Relaxed structures: Cmc21 Rb2S3(110) on P63mc GaN(10-10)

2 cells of Rb2S3(110) on 6 of GaN(10-10), with [1-10] along [1-210]; the film is strained by +1.8% and −0.4% in the plane and −0.2% along its normal. The learned potential PET-MAD placed the film on the substrate, for up to three pairs of terminations. DFT then relaxed up to 6 Å on each side of the interface, with the rest of the substrate held and the rest of the film rigid, and the same atoms of each slab alone.

The interface (84 Ga, 84 N, 24 Rb and 36 S atoms), relaxed in r2SCAN+rVV10:
228
Lattice="6.3647 0 0 0 15.5482 0 0 0 50.4" pbc="T T F"
N 0.001 3.224 6.985
N 3.183 3.224 6.985
N 0.001 8.407 6.985
N 3.183 8.407 6.985
N 0.001 13.59 6.985
N 3.183 13.59 6.985
Ga 3.181 5.015 7.249
Ga 6.364 5.015 7.249
Ga 3.181 10.198 7.249
Ga 6.364 10.198 7.249
Ga 3.181 15.38 7.249
Ga 6.364 15.38 7.249
Ga 1.593 2.605 7.789
Ga 4.775 2.605 7.789
Ga 1.593 7.788 7.789
Ga 4.775 7.788 7.789
Ga 1.593 12.971 7.789
Ga 4.775 12.971 7.789
N 1.591 0.658 7.863
N 4.773 0.658 7.863
N 1.591 5.841 7.863
N 4.773 5.841 7.863
N 1.591 11.024 7.863
N 4.773 11.024 7.863
N 1.592 3.223 9.71
N 4.774 3.223 9.71
N 1.592 8.406 9.71
N 4.774 8.406 9.71
N 1.592 13.588 9.71
N 4.774 13.588 9.71
Ga 1.59 5.163 9.764
Ga 4.773 5.163 9.764
Ga 1.59 10.346 9.764
Ga 4.773 10.346 9.764
Ga 1.59 15.528 9.764
Ga 4.773 15.528 9.764
N 3.181 0.646 10.627
N 6.363 0.646 10.627
Ga 0.001 2.606 10.617
Ga 3.184 2.606 10.617
N 3.181 5.829 10.627
N 6.363 5.829 10.627
Ga 0.001 7.788 10.617
Ga 3.184 7.788 10.617
N 3.181 11.012 10.627
N 6.363 11.012 10.627
Ga 0.001 12.971 10.617
Ga 3.184 12.971 10.617
Ga 0 0 12.466
Ga 3.182 0 12.466
N 0 3.23 12.466
N 3.182 3.23 12.466
Ga 0 5.183 12.466
Ga 3.182 5.183 12.466
N 0 8.413 12.466
N 3.182 8.413 12.466
Ga 0 10.365 12.466
Ga 3.182 10.365 12.466
N 0 13.596 12.466
N 3.182 13.596 12.466
N 1.591 0.639 13.385
N 4.774 0.639 13.385
Ga 1.591 2.591 13.385
Ga 4.774 2.591 13.385
N 1.591 5.822 13.385
N 4.774 5.822 13.385
Ga 1.591 7.774 13.385
Ga 4.774 7.774 13.385
N 1.591 11.004 13.385
N 4.774 11.004 13.385
Ga 1.591 12.957 13.385
Ga 4.774 12.957 13.385
Ga 1.591 0 15.222
Ga 4.774 0 15.222
N 1.591 3.23 15.222
N 4.774 3.23 15.222
Ga 1.591 5.183 15.222
Ga 4.774 5.183 15.222
N 1.591 8.413 15.222
N 4.774 8.413 15.222
Ga 1.591 10.365 15.222
Ga 4.774 10.365 15.222
N 1.591 13.596 15.222
N 4.774 13.596 15.222
N 0 0.639 16.141
N 3.182 0.639 16.141
Ga 0 2.591 16.141
Ga 3.182 2.591 16.141
N 0 5.822 16.141
N 3.182 5.822 16.141
Ga 0 7.774 16.141
Ga 3.182 7.774 16.141
N 0 11.004 16.141
N 3.182 11.004 16.141
Ga 0 12.957 16.141
Ga 3.182 12.957 16.141
Ga 0 0 17.978
Ga 3.182 0 17.978
N 0 3.23 17.978
N 3.182 3.23 17.978
Ga 0 5.183 17.978
Ga 3.182 5.183 17.978
N 0 8.413 17.978
N 3.182 8.413 17.978
Ga 0 10.365 17.978
Ga 3.182 10.365 17.978
N 0 13.596 17.978
N 3.182 13.596 17.978
N 1.591 0.639 18.897
N 4.774 0.639 18.897
Ga 1.591 2.591 18.897
Ga 4.774 2.591 18.897
N 1.591 5.822 18.897
N 4.774 5.822 18.897
Ga 1.591 7.774 18.897
Ga 4.774 7.774 18.897
N 1.591 11.004 18.897
N 4.774 11.004 18.897
Ga 1.591 12.957 18.897
Ga 4.774 12.957 18.897
Ga 1.593 0.026 20.741
Ga 4.779 0.032 20.745
N 1.593 3.245 20.728
N 4.782 3.235 20.741
Ga 1.593 5.2 20.748
N 1.588 8.415 20.739
N 4.77 8.407 20.747
Ga 1.594 10.363 20.742
Ga 4.765 10.355 20.744
N 1.591 13.609 20.722
N 4.772 13.613 20.72
Ga 4.77 5.193 20.751
N 0.008 0.646 21.641
N 3.183 0.646 21.63
Ga 0.024 2.592 21.635
Ga 3.172 2.592 21.62
Ga 0.008 7.753 21.642
Ga 3.167 7.756 21.646
N 6.362 11 21.639
Ga 3.184 12.931 21.561
Ga 6.361 12.939 21.559
N 3.18 5.817 21.659
N 6.363 5.814 21.653
N 3.179 10.996 21.663
N 3.183 13.636 23.441
N 6.357 13.638 23.438
Ga 3.172 0.041 23.535
N 0.031 3.233 23.534
N 3.176 3.23 23.491
N 0.007 8.431 23.518
N 3.163 8.435 23.519
Ga 6.362 10.37 23.535
Ga 0.03 0.041 23.557
Ga 0.023 5.202 23.56
Ga 3.151 5.191 23.576
Ga 3.169 10.372 23.603
Ga 1.587 12.831 24.013
Ga 4.768 12.83 24.028
Ga 4.776 2.397 24.051
Ga 4.764 7.632 24.14
N 1.608 0.582 24.407
N 4.779 0.608 24.358
Ga 1.619 2.452 24.39
N 1.582 5.814 24.413
N 4.769 5.823 24.384
Ga 1.594 7.678 24.401
N 4.777 11.045 24.374
N 1.568 11.06 24.383
S 1.791 3.178 26.62
S 1.456 8.515 26.608
Rb 5.026 4.311 26.772
Rb 6.029 11.209 26.891
S 3.422 8.798 27.296
S 3.052 1.711 27.496
Rb 2.326 13.957 27.566
Rb 1.992 5.874 28.26
S 5.483 14.243 28.301
S 3.407 10.332 28.701
S 5.081 6.543 28.994
S 3.563 2.577 29.304
Rb 0.395 1.683 29.375
Rb 0.406 9.265 29.628
S 6.085 13.037 29.895
S 5.953 5.285 30.415
S 1.115 14.148 30.991
S 1.05 6.469 31.343
Rb 4.233 15.409 31.371
Rb 4.039 7.777 31.69
Rb 2.962 3.81 32.315
Rb 2.962 11.584 32.315
S 6.125 2.556 32.574
S 6.125 10.33 32.574
S 1.095 1.384 33.669
S 1.095 9.158 33.669
Rb 0.248 5.554 34.273
Rb 0.248 13.328 34.273
S 3.406 6.441 34.536
S 3.406 14.215 34.536
S 1.7 2.565 35.278
S 1.7 10.339 35.278
Rb 4.854 1.666 35.541
Rb 4.854 9.441 35.541
S 4.011 5.27 36.154
S 4.011 13.044 36.154
S 5.345 6.453 37.239
S 5.345 14.227 37.239
Rb 2.141 7.696 37.497
Rb 2.141 15.47 37.497
Rb 0.942 3.81 38.361
Rb 0.942 11.584 38.361
S 4.125 2.556 38.63
S 4.125 10.33 38.63
S 5.482 1.385 39.712
S 5.482 9.159 39.712
Rb 4.642 5.542 40.387
Rb 4.642 13.316 40.387
S 1.442 6.467 40.512
S 1.442 14.241 40.512
S 6.048 2.534 41.363
S 6.048 10.308 41.363
Rb 2.85 1.784 41.588
Rb 2.85 9.558 41.588
S 2.03 5.425 42.225
S 2.03 13.199 42.225
S 3.137 6.725 43.401
Rb 6.313 7.549 43.36
S 3.137 14.499 43.401
Rb 6.313 15.323 43.36

The strained slab of Cmc21 Rb2S3(110) alone (24 Rb and 36 S atoms), relaxed in r2SCAN+rVV10:
60
Lattice="6.3647 0 0 0 15.5482 0 0 0 30.24" pbc="T T F"
S 1.979 2.793 6.647
S 1.98 10.566 6.648
Rb 5.179 3.663 6.686
Rb 5.179 11.435 6.684
S 3.12 1.514 7.821
S 3.12 9.286 7.821
Rb 2.275 5.676 8.436
Rb 2.279 13.445 8.441
S 5.437 6.434 8.684
S 5.441 14.207 8.682
S 3.688 2.582 9.525
S 3.689 10.353 9.526
Rb 0.495 1.648 9.649
Rb 0.496 9.421 9.651
S 6.034 5.268 10.317
S 6.034 13.043 10.317
S 1.022 6.452 11.394
S 1.021 14.228 11.395
Rb 4.195 7.701 11.686
Rb 4.195 15.479 11.686
Rb 3.001 3.814 12.525
Rb 3.001 11.588 12.525
S 6.163 2.559 12.783
S 6.163 10.333 12.783
S 1.134 1.387 13.878
S 1.134 9.161 13.878
Rb 0.287 5.558 14.483
Rb 0.287 13.332 14.483
S 3.444 6.445 14.745
S 3.444 14.219 14.745
S 1.739 2.569 15.488
S 1.739 10.343 15.488
Rb 4.893 1.67 15.75
Rb 4.893 9.444 15.75
S 4.05 5.274 16.364
S 4.05 13.048 16.364
S 5.384 6.457 17.448
S 5.384 14.231 17.448
Rb 2.18 7.7 17.707
Rb 2.18 15.474 17.707
Rb 0.981 3.814 18.571
Rb 0.981 11.588 18.571
S 4.164 2.559 18.839
S 4.164 10.333 18.839
S 5.52 1.389 19.921
S 5.52 9.163 19.921
Rb 4.681 5.545 20.597
Rb 4.681 13.319 20.597
S 1.481 6.471 20.721
S 1.481 14.245 20.721
S 6.087 2.538 21.573
S 6.087 10.312 21.573
Rb 2.889 1.787 21.798
Rb 2.889 9.561 21.798
S 2.069 5.428 22.434
S 2.069 13.202 22.434
S 3.175 6.728 23.61
Rb 6.352 7.553 23.57
S 3.175 14.502 23.61
Rb 6.352 15.327 23.57
